Relaxed structures: amorphous SiO2/HfO2 with an oxide layer of 75% Al and 25% Th

Each slab has the added oxide between SiO2 below and HfO2 above. Learned potentials melted, quenched and relaxed it. DFT then relaxed only its middle, for up to 12 steps.

A slab (Al6Hf24O109Si24Th2), relaxed in r2SCAN:
165
Lattice="10.5 0 0 0 10.5 0 0 0 29" pbc="T T F"
O 8.038 7.598 5.392
O 9.515 9.741 5.415
O 1.297 8.131 5.478
O 1.598 0.231 5.642
O 1.614 5.299 5.595
O 8.597 4.931 5.778
O 2.584 2.646 5.892
O 6.602 9.758 5.871
Si 8.099 9.102 6.022
Si 0.568 9.525 5.975
Si 1.216 6.733 6.318
O 4.185 0.449 6.353
O 0.085 3.268 6.39
Si 1.607 3.85 6.4
Si 8.619 6.443 6.356
Si 2.69 1.112 6.475
O 10.165 6.702 6.758
Si 9.147 3.828 6.853
O 7.977 2.748 7.019
Si 5.559 10.349 7.011
O 8.351 9.051 7.634
O 0.426 9.484 7.602
O 7.773 6.522 7.729
O 2.138 6.81 7.653
O 6.371 1.012 7.758
O 2.039 4.202 7.918
O 2.243 1.185 8.044
O 9.152 0.88 8.219
Si 7.746 1.691 8.215
O 5.19 9.317 8.243
O 9.245 4.48 8.362
Si 9.56 9.828 8.389
Si 2.451 5.575 8.666
Si 8.066 5.465 8.909
O 4.051 5.562 8.912
O 6.657 4.666 8.989
Si 2.476 1.126 9.628
O 7.514 2.206 9.707
Si 4.999 9.769 9.809
O 3.94 0.514 9.907
Si 5.31 5.027 9.873
O 1.458 5.761 9.935
O 9.639 9.424 9.962
O 1.293 0.267 10.326
O 8.691 6.08 10.272
O 2.343 2.58 10.351
O 6.379 10.187 10.527
O 4.267 8.552 10.618
O 4.87 3.653 10.664
Al 7.082 1.188 10.995
O 5.703 6.084 11.007
Si 10.42 10.332 11.058
O 9.359 1.125 11.34
O 9.538 3.886 11.501
Si 1.562 5.887 11.509
Si 9.039 5.426 11.701
Si 2.273 2.95 11.922
O 2.39 7.176 11.937
Si 3.646 8.211 12.046
O 2.172 4.557 12.146
Si 9.806 2.465 12.242
Si 5.103 3.135 12.202
O 6.2 1.953 12.263
O 0.053 6.158 12.25
O 0.905 2.31 12.53
O 0.245 9.636 12.452
O 3.631 2.471 12.69
O 7.881 5.692 12.729
Al 6.112 5.909 12.719
O 3.114 9.457 12.905
O 4.746 7.416 13.003
O 5.437 4.356 13.185
O 8.909 2.344 13.519
Al 1.507 9.604 13.635
Al 0.25 6.783 14.034
O 9.225 7.468 14.425
O 1.919 0.547 14.61
O 1.326 8.111 14.63
O 6.133 6.585 14.679
Si 4.872 7.654 14.662
O 5.15 9.215 14.918
Al 8.525 2.578 15.143
O 0.539 5.395 15.052
Th 4.022 0.494 15.471
O 8.245 4.295 15.498
O 3.675 7.138 15.572
O 7.526 1.313 15.736
O 10.104 10.183 15.656
O 10.104 2.683 16.007
Hf 9.464 8.381 16.068
Hf 0.792 1.102 16.246
Hf 6.881 5.607 16.255
Al 2.301 7.899 16.401
Hf 9.998 4.739 16.506
O 7.657 9.102 16.454
Si 7.328 0.13 16.783
O 2.754 9.625 16.803
O 2.664 1.655 17.015
O 5.885 4.096 16.999
O 8.668 6.418 17.042
O 0.598 7.523 17.057
O 5.724 0.25 17.183
O 6.247 6.904 17.746
O 0.552 0.434 18.148
O 0.665 4.05 18.109
O 2.718 7.208 18.112
O 7.977 0.412 18.283
O 8.231 3.975 18.302
Hf 2.642 0.324 18.824
Hf 6.202 3.842 18.913
O 9.487 8.574 18.92
Hf 8.002 7.193 19.018
O 4.255 1.578 19.069
O 4.316 4.71 19.072
Hf 0.808 7.338 19.072
Hf 5.787 0.303 19.227
Hf 2.558 3.797 19.184
Th 4.565 7.218 19.248
O 4.201 9.483 19.246
Hf 9.599 0.167 19.461
O 9.669 6.039 19.505
Hf 9.656 3.922 19.593
O 1.844 2.061 19.826
O 6.657 2.09 19.832
O 6.768 5.621 19.845
O 6.739 8.825 19.764
O 1.479 9.121 19.804
O 1.726 5.521 19.863
O 9.674 2.025 19.967
O 3.007 0.292 21.414
O 8.257 0.292 21.418
O 3.005 3.792 21.416
O 8.257 3.791 21.42
O 3.007 7.292 21.413
O 8.259 7.291 21.419
O 0.478 0.292 21.607
O 5.729 0.292 21.611
O 0.477 3.793 21.611
O 5.727 3.79 21.61
O 0.478 7.292 21.61
O 5.731 7.291 21.61
Hf 1.593 2.043 21.898
Hf 6.845 2.042 21.903
Hf 1.592 5.543 21.897
Hf 6.844 5.54 21.901
Hf 1.594 9.042 21.895
Hf 6.845 9.041 21.9
Hf 4.257 0.29 23
Hf 9.51 0.29 23.001
Hf 4.256 3.789 23.001
Hf 9.507 3.791 23.004
Hf 4.257 7.29 22.997
Hf 9.508 7.291 23.003
O 0.155 2.04 23.424
O 2.962 2.043 23.372
O 5.404 2.041 23.427
O 8.213 2.044 23.378
O 0.154 5.542 23.425
O 2.961 5.546 23.371
O 5.402 5.539 23.423
O 8.212 5.543 23.377
O 0.156 9.042 23.423
O 2.963 9.045 23.37
O 5.404 9.04 23.423
O 8.213 9.044 23.376

A slab (Al6Hf24O109Si24Th2), relaxed in r2SCAN:
165
Lattice="10.5 0 0 0 10.5 0 0 0 29" pbc="T T F"
O 3.55 8.438 5.331
O 6.117 7.909 5.393
O 0.806 8.001 5.526
O 8.722 7.001 5.564
O 2.307 5.9 5.772
O 5.354 0.035 5.99
O 6.654 5.325 6.033
Si 2.321 7.546 5.953
Si 4.986 8.916 6.018
Si 7.18 6.887 6.123
O 6.625 2.439 6.395
Si 10.06 7.42 6.43
Si 6.469 0.862 6.915
O 7.717 10.283 6.859
O 0.992 3.598 6.966
Si 6.401 3.985 6.976
Si 1.484 5.181 7.021
O 0.138 6.085 7.191
O 4.889 4.062 7.546
O 9.618 8.591 7.482
O 7.299 7.582 7.609
O 2.421 7.739 7.568
O 4.834 8.659 7.624
Si 8.091 9.01 7.846
O 7.447 4.266 8.175
O 2.571 5.163 8.247
Si 1.266 2.675 8.301
O 0.709 1.144 8.414
Si 3.432 8.661 8.418
O 2.777 10.134 8.411
O 6.251 1.048 8.54
O 2.889 2.609 8.492
Si 3.678 4.028 8.612
O 7.963 9.632 9.311
Si 1.59 0.114 9.398
O 0.657 3.463 9.608
Si 7.234 5.091 9.64
Si 6.647 10.492 9.76
O 6.434 6.54 9.931
O 3.491 7.989 9.865
O 4.191 4.393 10.079
O 8.737 5.466 10.11
O 1.239 9.21 10.24
O 5.698 9.245 10.255
O 6.559 3.98 10.605
O 2.017 0.993 10.684
O 6.934 1.028 10.941
Si 6.104 7.779 10.975
Si 2.441 8.395 11.031
O 4.254 2.195 11.122
Si 0.424 3.388 11.206
Si 5.122 3.623 11.298
O 9.847 2.201 11.469
Si 9.228 5.792 11.621
O 9.299 10.031 11.599
Si 2.811 1.891 11.733
O 9.749 7.331 11.826
O 10.472 4.787 11.859
O 2.2 7.073 11.903
O 7.36 8.249 11.918
O 1.825 3.119 12.037
O 5.007 7.29 12.043
O 3.251 9.422 12.046
Si 8.875 8.623 12.287
Si 9.483 0.939 12.411
Al 3.665 6.278 12.425
Si 6.633 1.374 12.485
O 4.398 4.628 12.455
O 8.022 5.508 12.647
O 5.976 2.827 12.716
O 5.632 0.158 12.993
Si 4.091 10.229 13.115
O 3.188 1.148 13.216
O 8.078 1.251 13.216
O 0.193 0.684 13.421
O 9.121 8.921 13.909
Al 4.42 4.419 14.212
O 3.377 5.947 14.219
Al 7.632 5.224 14.264
O 3.949 9.713 14.659
Al 0.228 10.004 14.66
O 5.958 4.862 14.975
O 3.571 3.219 15.093
O 8.96 4.41 15.054
O 7.444 6.809 15.179
O 0.721 8.331 15.283
O 1.562 0.402 15.545
Hf 3.309 1.371 15.48
Th 2.547 7.246 15.847
O 4.856 7.514 15.891
Al 6.032 6.261 16.105
Th 8.787 8.298 16.106
O 9.7 10.383 16.147
Al 4.929 9.339 16.177
O 5.063 0.811 16.361
Hf 9.896 4.456 16.692
O 0.987 5.681 16.962
O 6.516 9.229 17.032
O 3.428 9.124 17.145
Hf 0.61 0.741 17.318
O 8.806 6.063 17.274
O 2.501 1.792 17.419
O 10.275 2.574 17.384
O 7.689 2.479 17.659
O 6.142 5.872 17.857
Hf 5.994 1.566 18.016
O 3.236 6.027 18.065
O 1.098 9.398 18.247
O 8.617 9.017 18.382
O 4.87 3.016 18.704
O 4.895 0.065 18.988
O 10.007 4.457 18.989
Hf 1.28 5.829 18.994
Hf 6.607 9.228 19.033
Hf 8.968 2.49 19.133
Hf 3.176 9.312 19.088
O 10.05 0.745 19.241
Hf 3.105 2.377 19.223
Hf 8.41 5.854 19.2
Hf 4.764 6.077 19.22
O 4.859 8.005 19.317
O 10.173 7.08 19.435
O 7.277 0.665 19.611
Hf 10.133 9.164 19.562
O 2.167 4.077 19.726
O 2.343 0.582 19.816
O 7.581 4.093 19.81
O 7.296 7.444 19.844
O 2.18 7.574 19.809
O 3.533 2.326 21.389
O 8.782 2.323 21.387
O 3.534 5.815 21.387
O 8.782 5.82 21.387
O 3.536 9.316 21.383
O 8.789 9.318 21.387
O 1.003 2.319 21.578
O 6.254 2.32 21.581
O 1.004 5.818 21.578
O 6.255 5.818 21.584
O 1.009 9.319 21.585
O 6.259 9.317 21.576
Hf 2.12 0.57 21.868
Hf 7.372 0.57 21.863
Hf 2.123 4.069 21.87
Hf 7.372 4.069 21.87
Hf 2.123 7.567 21.865
Hf 7.375 7.568 21.869
Hf 4.785 2.319 22.974
Hf 10.034 2.319 22.972
Hf 4.786 5.817 22.975
Hf 10.037 5.818 22.973
Hf 4.788 9.316 22.967
Hf 10.036 9.318 22.974
O 3.489 0.571 23.339
O 8.736 0.572 23.34
O 3.49 4.076 23.348
O 8.741 4.076 23.345
O 3.492 7.569 23.338
O 8.743 7.571 23.344
O 0.679 0.57 23.397
O 5.93 0.566 23.389
O 0.683 4.066 23.395
O 5.934 4.065 23.399
O 0.685 7.566 23.395
O 5.935 7.57 23.396

A slab (Al6Hf24O109Si24Th2), relaxed in r2SCAN:
165
Lattice="10.5 0 0 0 10.5 0 0 0 29" pbc="T T F"
O 10.174 3.996 5.346
O 0.719 6.55 5.414
O 10.313 9.225 5.507
O 7.575 3.194 5.648
O 9.475 1.37 5.738
O 2.319 4.42 5.725
O 6.128 1.006 5.824
O 4.923 3.544 5.999
Si 0.816 5 5.979
Si 9.132 2.937 6.055
Si 0.765 8.012 6.118
O 2.261 8.677 6.178
Si 6.217 2.586 6.325
O 4.152 6.164 6.267
Si 10.264 0.127 6.391
O 5.412 8.695 6.401
Si 3.755 4.588 6.498
O 3.888 0.28 6.578
O 1.303 0.606 6.607
Si 5.433 10.312 6.719
Si 2.505 10.096 6.98
Si 4.936 7.294 7.143
O 0.504 5.069 7.577
O 6.242 6.45 7.591
O 9.269 3.171 7.659
O 0.287 7.834 7.662
O 9.679 10.195 7.854
O 6.409 2.52 7.951
O 8.171 8.088 8.012
O 3.454 4.271 8.061
O 6.099 10.469 8.201
Si 9.75 4.507 8.444
O 4.032 7.667 8.448
Si 9.619 8.668 8.412
O 8.523 5.543 8.57
Si 7.463 6.754 8.583
O 2.544 9.824 8.572
Si 6.594 1.3 9.012
Si 3.214 8.641 9.441
Si 3.159 4.168 9.636
O 2.308 2.766 9.701
O 0.281 1.062 9.821
O 7.971 1.061 9.8
O 10.246 3.846 9.921
O 9.957 8.958 9.989
O 5.459 1.602 10.144
O 6.913 6.95 10.055
O 2.122 5.271 10.218
O 2 7.841 10.156
Si 0.864 2.475 10.277
O 4.455 4.221 10.567
O 4.263 9.163 10.564
Si 0.043 10.249 10.802
Si 2.3 6.59 11.157
Si 8.064 1.184 11.437
O 3.905 6.769 11.453
Si 6.978 6.798 11.668
O 1.345 10.122 11.704
Si 5.327 1.495 11.775
O 8.445 2.694 11.797
Al 9.752 3.784 11.788
O 9.347 0.231 11.881
O 0.676 2.672 11.869
Si 4.522 8.216 11.896
O 6.713 0.659 12.149
Si 5.026 4.4 12.109
O 6.335 5.372 12.076
O 8.506 6.96 12.121
O 6.075 8.01 12.25
O 3.923 0.942 12.261
O 5.585 2.931 12.469
O 1.454 6.52 12.509
Al 2.774 10.252 12.745
O 10.076 4.733 13.137
O 3.669 8.814 13.087
O 3.909 4.778 13.209
Hf 9.467 6.505 13.778
Th 0.018 1.438 14.032
O 1.889 10.431 14.266
Th 2.203 5.424 14.457
O 8.682 2.21 14.741
O 10.489 7.973 14.685
O 1.812 2.731 14.793
O 7.919 6.205 14.812
O 2.607 7.321 15.456
Hf 1.461 8.896 15.522
O 0.263 5.006 15.741
Al 7.44 2.404 15.938
O 10.469 0.348 15.958
O 6.196 1.173 16.037
Si 2.305 2.796 16.307
O 6.61 3.943 16.315
Al 7.285 5.594 16.25
O 3.232 4.13 16.462
O 5.799 6.298 16.863
O 3.19 1.731 17.192
O 0.961 2.728 17.322
Hf 5.036 0.737 17.496
O 8.657 2.427 17.46
O 1.208 9.097 17.536
O 3.825 9.444 17.457
Hf 10.265 4.657 17.585
O 8.472 5.715 17.569
Hf 10.073 0.813 17.813
Hf 5.008 4.498 17.776
O 9.303 9.376 17.949
O 0.574 6.44 17.954
Hf 5.037 7.819 18.015
O 3.755 6.154 18.084
O 6.221 9.73 18.171
O 5.807 2.348 18.441
Al 10.492 8.042 18.475
O 6.538 4.678 19.133
Hf 2.505 9.585 19.101
O 1.11 0.792 19.15
Hf 2.363 2.515 19.169
Hf 7.592 2.83 19.201
O 1.237 4.312 19.184
O 6.687 7.463 19.159
Hf 7.792 9.243 19.224
Al 7.829 5.983 19.331
Hf 2.163 6.128 19.252
O 8.637 0.832 19.527
O 3.801 3.989 19.482
O 3.722 0.795 19.586
O 8.999 4.331 19.616
O 9.098 7.562 19.625
O 1.294 7.969 19.724
O 3.866 8.01 19.666
O 2.606 2.538 21.266
O 7.857 2.54 21.27
O 2.597 6.024 21.269
O 7.847 6.024 21.27
O 2.604 9.527 21.268
O 7.856 9.527 21.269
O 5.131 2.533 21.463
O 10.38 2.529 21.46
O 5.123 6.032 21.47
O 10.374 6.026 21.465
O 5.127 9.529 21.464
O 10.381 9.524 21.457
Hf 4.016 0.782 21.752
Hf 9.267 0.776 21.751
Hf 4.01 4.28 21.756
Hf 9.257 4.276 21.756
Hf 4.01 7.779 21.756
Hf 9.262 7.775 21.753
Hf 1.348 2.529 22.848
Hf 1.347 9.524 22.848
Hf 6.599 2.532 22.853
Hf 1.343 6.024 22.852
Hf 6.594 6.029 22.856
Hf 6.597 9.529 22.85
O 2.638 0.781 23.217
O 7.89 0.781 23.217
O 2.634 4.278 23.226
O 7.884 4.28 23.232
O 2.635 7.777 23.223
O 7.887 7.777 23.221
O 0.199 0.774 23.276
O 5.45 0.78 23.278
O 0.193 4.276 23.282
O 5.443 4.28 23.285
O 0.196 7.777 23.281
O 5.446 7.784 23.286

A slab (Al6Hf24O109Si24Th2), relaxed in r2SCAN:
165
Lattice="10.5 0 0 0 10.5 0 0 0 29" pbc="T T F"
O 3.506 0.895 5.224
O 6.03 0.002 5.351
O 0.724 1.404 5.374
O 8.492 1.073 5.452
O 3.828 8.836 5.663
Si 4.524 10.298 5.887
Si 2.151 1.126 6.107
Si 9.848 1.529 6.231
O 1.508 7.546 6.224
Si 7.138 0.727 6.297
O 4.62 3.964 6.336
O 7.426 4.479 6.28
O 1.972 4.996 6.433
O 9.909 5.659 6.514
O 9.697 3.078 6.638
Si 2.565 8.672 6.707
O 1.912 10.171 6.828
O 6.497 2.115 6.867
Si 6.124 3.7 6.939
Si 0.924 6.165 6.898
O 2.488 2.455 7.002
Si 3.104 3.962 7.003
Si 8.919 4.444 6.986
O 4.598 0.019 7.525
O 9.974 0.565 7.544
O 7.571 10.186 7.48
O 3.237 8.404 8.181
Si 8.942 10.105 8.362
O 6.092 4.233 8.482
O 3.309 4.565 8.468
O 0.801 6.593 8.467
O 8.658 4.427 8.604
O 9.435 8.549 8.597
Si 4.135 9.627 8.81
Si 10.302 7.417 9.439
O 5.265 6.429 9.612
O 3.306 0.244 9.672
O 5.313 9.03 9.722
O 8.883 0.245 9.869
Si 5.758 4.912 9.88
Si 3.03 4.269 10.038
O 2.286 2.817 10.109
Si 8.669 4.9 10.161
O 9.278 6.414 10.183
Si 2.368 1.234 10.524
O 0.985 7.873 10.461
O 0.92 0.513 10.575
Si 5.064 7.685 10.597
O 4.535 4.161 10.681
O 7.132 4.936 10.706
O 2.22 5.451 10.832
Si 9.919 0.097 11.125
O 3.52 7.749 11.092
O 9.433 3.91 11.158
Si 2.088 7.031 11.316
O 6.146 7.586 11.792
O 9.74 9.158 11.803
O 2.999 1.374 12.041
O 9.696 1.218 12.313
Al 9.039 2.893 12.491
O 1.529 7.271 12.851
O 7.409 2.657 12.966
Al 0.176 8.495 13.133
Si 5.956 7.122 13.332
Al 2.603 0.182 13.381
Al 3.168 2.76 13.406
O 4.373 6.754 13.462
O 1 10.022 13.542
O 3.983 9.721 13.622
O 4.833 2.701 13.691
O 6.74 5.73 13.752
Al 0.136 1.183 13.933
O 10.192 3.058 13.854
O 2.47 4.282 13.967
Si 6.34 2.321 14.101
O 1.952 1.69 14.171
O 6.41 8.27 14.354
O 9.784 7.933 14.542
O 6.409 0.849 14.743
Al 0.907 3.913 14.784
Th 3.103 6.367 15.056
Hf 5.254 9.752 15.061
O 9.485 0.71 15.223
Si 6.471 5.069 15.219
O 6.737 3.429 15.343
O 0.593 5.594 15.308
O 4.964 5.348 15.729
Hf 9.501 6.577 15.845
O 3.882 0.538 15.978
O 7.747 5.56 16.146
O 4.21 8.219 16.209
O 1.174 0.389 16.343
O 1.022 3.173 16.325
Si 10.095 0.58 16.672
Si 2.641 0.656 16.889
O 9.677 1.825 17.671
Th 7.723 3.279 17.743
O 9.992 7.19 17.654
O 9.849 9.918 17.834
O 2.753 1.928 17.923
O 5.844 2.007 17.99
O 5.855 9.749 17.991
O 2.667 4.513 18.132
O 9.677 4.526 18.078
O 2.418 7.339 18.058
O 2.598 9.938 18.077
Hf 0.869 3.342 18.231
O 5.926 4.6 18.194
Hf 4.271 8.588 18.19
Hf 0.809 8.443 18.51
Hf 4.357 3.293 18.564
O 4.567 7.004 19.376
O 7.829 6.974 19.38
Hf 6.114 0.531 19.512
O 7.857 1.797 19.505
Hf 9.455 0.585 19.625
O 0.815 1.787 19.648
Hf 2.562 5.901 19.607
Hf 9.501 5.907 19.584
Hf 6.248 5.894 19.703
Hf 2.591 0.722 19.781
O 0.721 7.083 19.944
O 4.287 1.85 19.983
O 0.912 4.572 20.04
O 7.873 4.521 20.079
O 0.831 9.771 20.093
O 4.231 9.769 20.074
O 7.853 9.891 20.119
O 4.254 4.569 20.158
O 2.565 5.705 21.749
O 6.069 5.703 21.745
O 9.58 5.704 21.749
O 2.574 0.453 21.757
O 6.077 0.454 21.758
O 9.578 0.455 21.753
O 2.576 3.177 21.95
O 6.081 3.179 21.947
O 6.074 8.428 21.941
O 9.573 8.429 21.944
O 9.579 3.178 21.951
O 2.572 8.428 21.95
Hf 0.827 4.295 22.237
Hf 4.327 4.294 22.231
Hf 7.83 4.292 22.234
Hf 0.823 9.546 22.238
Hf 4.324 9.545 22.241
Hf 7.825 9.546 22.237
Hf 2.578 1.708 23.34
Hf 6.079 1.711 23.34
Hf 9.579 1.706 23.341
Hf 2.57 6.956 23.334
Hf 6.072 6.958 23.33
Hf 9.573 6.959 23.334
O 0.825 0.414 23.712
O 4.327 0.415 23.714
O 7.832 0.415 23.71
O 0.823 5.665 23.711
O 4.32 5.665 23.7
O 7.823 5.667 23.701
O 0.829 2.857 23.767
O 4.33 2.857 23.76
O 7.828 2.858 23.767
O 0.819 8.108 23.764
O 4.325 8.105 23.762
O 7.82 8.107 23.761

A slab (Al6Hf24O109Si24Th2), relaxed in r2SCAN:
165
Lattice="10.5 0 0 0 10.5 0 0 0 29" pbc="T T F"
O 4.682 3.587 5.344
O 3.889 1.062 5.429
O 5.248 6.187 5.422
O 7.399 4.626 5.456
O 4.439 8.883 5.519
O 2.062 2.992 5.781
Si 5.783 4.693 5.84
O 0.279 1.008 5.861
O 9.86 3.636 6.032
Si 3.622 2.554 6.068
O 8.658 9.953 6.117
O 9.553 6.292 6.191
Si 5.192 7.603 6.217
Si 4.602 10.347 6.226
O 6.201 0.14 6.393
Si 0.587 2.57 6.353
Si 8.778 4.847 6.357
O 6.732 8.081 6.494
O 0.325 8.695 6.628
Si 10.162 10.208 6.658
Si 7.301 9.563 6.896
Si 10.303 7.266 7.282
O 5.727 4.439 7.432
O 4.367 7.405 7.587
O 3.867 2.398 7.687
O 4.069 10.345 7.771
O 8.222 4.952 7.904
O 1.017 6.368 7.898
O 0.714 2.523 7.969
O 10.142 0.188 8.213
O 9.318 7.638 8.526
O 7.586 9.566 8.499
Si 6.739 4.906 8.59
Si 4.22 1.172 8.713
Si 10.347 1.604 8.98
O 8.835 2.189 9.031
Si 4.479 6.776 9.06
O 5.931 6.085 9.281
O 5.661 0.928 9.434
O 3.191 5.848 9.357
Si 1.589 6.235 9.471
Si 8.494 8.65 9.498
O 6.75 3.708 9.683
O 3.236 1.515 9.941
O 4.741 8.056 10.053
Si 7.993 2.845 10.232
O 0.718 5.136 10.305
O 1.671 7.632 10.332
O 0.516 1.607 10.401
O 7.484 7.783 10.422
O 9.379 9.519 10.566
Si 6.047 0.796 10.997
O 8.919 3.896 10.995
Si 6.006 7.976 11.074
O 7.427 1.622 11.158
Si 3.482 2.077 11.463
Si 10.26 4.618 11.549
O 6.267 9.694 11.566
O 3.656 3.665 11.674
O 4.868 1.35 11.929
Si 1.991 8.001 11.912
Si 0.705 1.803 11.998
Si 9.846 9.647 12.131
O 5.709 6.916 12.227
O 2.243 1.471 12.306
O 3.265 8.906 12.309
O 0.459 3.37 12.373
O 0.618 8.724 12.442
O 9.766 5.825 12.476
O 10.181 0.68 12.585
O 2.075 6.615 12.773
O 8.651 9.059 13.083
Th 4.341 5.117 13.219
Al 7.085 9.821 13.25
O 6.918 0.898 13.809
Al 4.152 9.003 13.862
O 5.172 3.431 14.223
O 5.98 8.861 14.184
Th 9.197 6.72 14.414
O 4.041 0.12 14.566
Al 2.183 6.759 14.573
O 3.721 7.505 14.644
O 2.595 5.059 14.753
Hf 5.598 1.656 15.034
O 1.982 2.079 15.028
O 10.135 4.73 15.132
O 7.66 5.462 15.505
O 0.78 7.446 15.45
Al 2.762 0.696 15.726
Hf 1.363 3.726 15.754
Al 6.446 8.886 15.898
O 8.015 8.024 15.954
O 1.863 9.734 16.115
O 7.134 2.481 16.216
Hf 8.661 3.824 16.338
O 4.165 1.539 16.61
O 10.289 2.664 16.613
O 6.361 10.474 16.597
O 5.598 7.652 16.778
Si 1.278 8.408 16.799
Hf 7.33 6.62 17.384
O 2.46 7.484 17.423
O 2.047 4.38 17.517
O 8.99 0.209 17.838
O 8.861 5.245 17.761
Hf 7.216 1.226 17.928
O 1.897 1.258 17.864
O 5.652 5.402 17.922
O 0.123 8.568 17.917
Hf 4.211 6.936 18.092
Hf 0.032 1.546 18.39
O 8.543 2.735 18.495
Hf 3.71 1.593 18.558
O 5.744 2.409 18.754
O 7.953 7.801 18.823
Hf 9.25 9.269 19.21
O 4.926 8.179 19.277
Hf 5.401 4.223 19.536
Hf 1.912 4.509 19.466
O 0.379 3.127 19.563
Hf 9.146 4.372 19.58
O 3.496 3.183 19.661
O 7.064 10.478 19.701
O 3.747 5.654 19.797
O 4.12 0.218 19.883
Al 5.505 9.627 19.9
O 0.018 0.249 19.957
O 7.243 5.05 20.021
O 0.241 5.613 19.981
O 2.004 4.251 21.642
O 5.502 4.251 21.642
O 8.998 4.253 21.645
O 2.013 9.501 21.639
O 5.514 9.501 21.643
O 9.009 9.503 21.639
O 2.006 1.53 21.832
O 5.507 1.529 21.839
O 9.006 1.533 21.836
O 2.007 6.78 21.837
O 5.509 6.78 21.839
O 9.008 6.781 21.837
Hf 0.256 0.418 22.118
Hf 3.756 0.416 22.122
Hf 7.257 0.416 22.125
Hf 0.256 5.667 22.125
Hf 3.757 5.667 22.123
Hf 7.256 5.666 22.127
Hf 2.004 3.002 23.226
Hf 5.503 3.004 23.228
Hf 9.003 3.003 23.229
Hf 2.01 8.255 23.224
Hf 5.511 8.254 23.229
Hf 9.01 8.254 23.226
O 0.256 1.855 23.649
O 3.751 1.859 23.648
O 0.249 4.298 23.599
O 3.752 4.301 23.6
O 7.247 4.298 23.603
O 3.759 7.11 23.648
O 0.259 9.55 23.591
O 7.262 9.55 23.602
O 3.761 9.552 23.6
O 7.255 1.856 23.653
O 0.26 7.108 23.653
O 7.261 7.106 23.654

A slab (Al6Hf24O109Si24Th2), relaxed in r2SCAN:
165
Lattice="10.5 0 0 0 10.5 0 0 0 29" pbc="T T F"
O 6.951 3.549 5.293
O 6.337 0.711 5.363
O 8.089 6.135 5.619
O 4.456 2.57 5.664
O 9.718 8.455 5.676
Si 6.037 2.273 5.805
O 7.079 8.586 5.845
O 1.895 8.942 5.827
O 0.237 0.528 5.97
Si 8.378 7.651 6.211
O 2.039 2.406 6.3
Si 7.242 4.876 6.266
Si 0.393 9.435 6.269
O 4.548 9.423 6.335
Si 6.135 9.835 6.285
O 3.613 6.975 6.355
O 5.799 5.492 6.659
Si 3.227 8.515 6.682
O 9.952 2.892 6.791
Si 0.662 1.818 6.876
Si 3.451 2.865 6.92
O 3.433 4.455 7.202
Si 4.321 5.8 7.225
O 6.229 2.314 7.402
O 8.01 4.345 7.61
O 8.595 7.397 7.798
O 6.647 10.227 7.782
O 0.296 9.447 7.882
Si 8.977 3.139 8.074
O 3.767 2.085 8.337
O 2.76 8.645 8.256
Si 6.831 1.205 8.403
O 0.946 1.65 8.487
O 8.358 1.677 8.505
O 4.397 6.359 8.722
Si 1.286 8.733 8.944
O 0.512 7.299 9.12
Si 9.344 7.471 9.259
O 9.84 3.554 9.45
O 5.977 1.461 9.741
Si 4.559 2.282 9.766
Si 0.499 2.318 9.889
O 4.79 3.882 9.897
Si 4.426 5.46 10.092
O 8.725 6.23 10.05
O 9.093 8.858 10.087
O 1.301 9.541 10.316
O 1.685 3.153 10.584
O 10.235 1.286 10.798
Al 9.367 4.867 10.808
O 2.953 5.52 10.793
Al 10.208 10.035 10.795
O 5.571 6.116 10.977
O 3.879 1.635 11.1
Si 1.828 4.525 11.471
O 0.406 5.248 11.471
O 8.316 4.066 11.908
O 6.807 8.14 12.151
Si 5.928 6.825 12.38
O 9.599 9.85 12.428
Si 4.078 1.214 12.649
Al 8.321 8.634 12.736
O 5.289 0.135 12.903
O 2.286 4.419 13.011
O 4.53 7.08 13.148
O 2.664 0.654 13.256
Si 7.737 4.49 13.332
O 6.76 5.772 13.287
O 4.472 2.513 13.543
O 9.247 7.452 13.573
O 1.998 8.617 13.707
Th 2.601 6.507 13.834
Al 9.389 0.31 13.857
O 7.76 9.976 13.989
O 6.919 3.313 14.059
Si 2.038 10.082 14.312
Si 6.153 10.303 14.26
O 8.947 4.915 14.355
O 9.237 1.873 14.537
O 0.524 0.112 14.702
Si 5.615 2.649 14.69
Si 9.392 6.425 14.764
O 0.51 6.215 15.129
O 5.555 9.06 15.054
O 6.06 1.152 15.178
O 2.93 10.145 15.718
Th 0.332 2.239 15.849
O 5.012 3.521 15.913
Al 4.119 8.807 15.922
O 3.266 7.267 15.997
O 2.046 3.917 16.089
O 8.704 6.91 16.139
Al 0.835 5.161 16.457
O 9.956 4.232 17.004
Hf 3.704 3.63 17.337
O 1.613 1.62 17.72
O 9.532 1.754 17.735
O 4.316 8.95 17.704
O 4.245 1.706 17.78
O 4.338 5.514 17.793
O 1.57 5.79 17.865
O 7 9.005 17.919
O 9.494 9.03 17.914
O 7.067 1.89 18.02
O 7.288 5.358 18.003
Hf 8.22 7.334 17.984
O 1.799 8.872 18.049
Hf 3.089 7.164 18.143
Hf 3.007 0.121 18.189
Hf 8.268 3.565 18.213
Hf 8.303 0.142 18.381
O 9.767 6.899 19.235
O 4.592 3.639 19.317
Hf 0.467 1.889 19.433
Hf 5.579 1.873 19.416
Hf 5.714 5.41 19.383
Hf 0.374 8.817 19.413
Hf 5.645 8.894 19.445
Hf 0.526 5.288 19.541
O 9.694 3.663 19.598
O 4.509 7.192 19.623
O 4.465 0.088 19.666
O 9.756 0.186 19.769
O 1.719 3.601 19.849
O 7.029 7.199 19.842
O 7.012 0.12 19.936
O 1.787 0.205 19.876
O 7.028 3.642 19.913
O 1.761 7.105 19.942
O 0.616 1.892 21.554
O 5.865 1.892 21.561
O 0.616 5.393 21.556
O 5.865 5.392 21.562
O 0.617 8.891 21.556
O 5.866 8.891 21.561
O 3.143 1.887 21.756
O 8.391 1.887 21.757
O 3.143 5.387 21.755
O 8.392 5.388 21.756
O 3.144 8.887 21.753
O 8.394 8.886 21.757
Hf 2.031 0.137 22.04
Hf 7.28 0.136 22.046
Hf 2.031 3.637 22.039
Hf 7.279 3.637 22.045
Hf 2.031 7.137 22.039
Hf 7.28 7.137 22.045
Hf 4.616 1.886 23.146
Hf 9.868 1.887 23.14
Hf 4.615 5.386 23.145
Hf 9.867 5.387 23.141
Hf 4.616 8.886 23.144
Hf 9.868 8.885 23.143
O 0.663 0.141 23.513
O 5.912 0.139 23.518
O 0.663 3.638 23.512
O 5.912 3.639 23.519
O 0.664 7.14 23.514
O 5.911 7.14 23.519
O 3.471 0.137 23.568
O 8.723 0.136 23.569
O 3.471 3.638 23.567
O 8.723 3.637 23.567
O 3.47 7.137 23.566
O 8.722 7.136 23.57
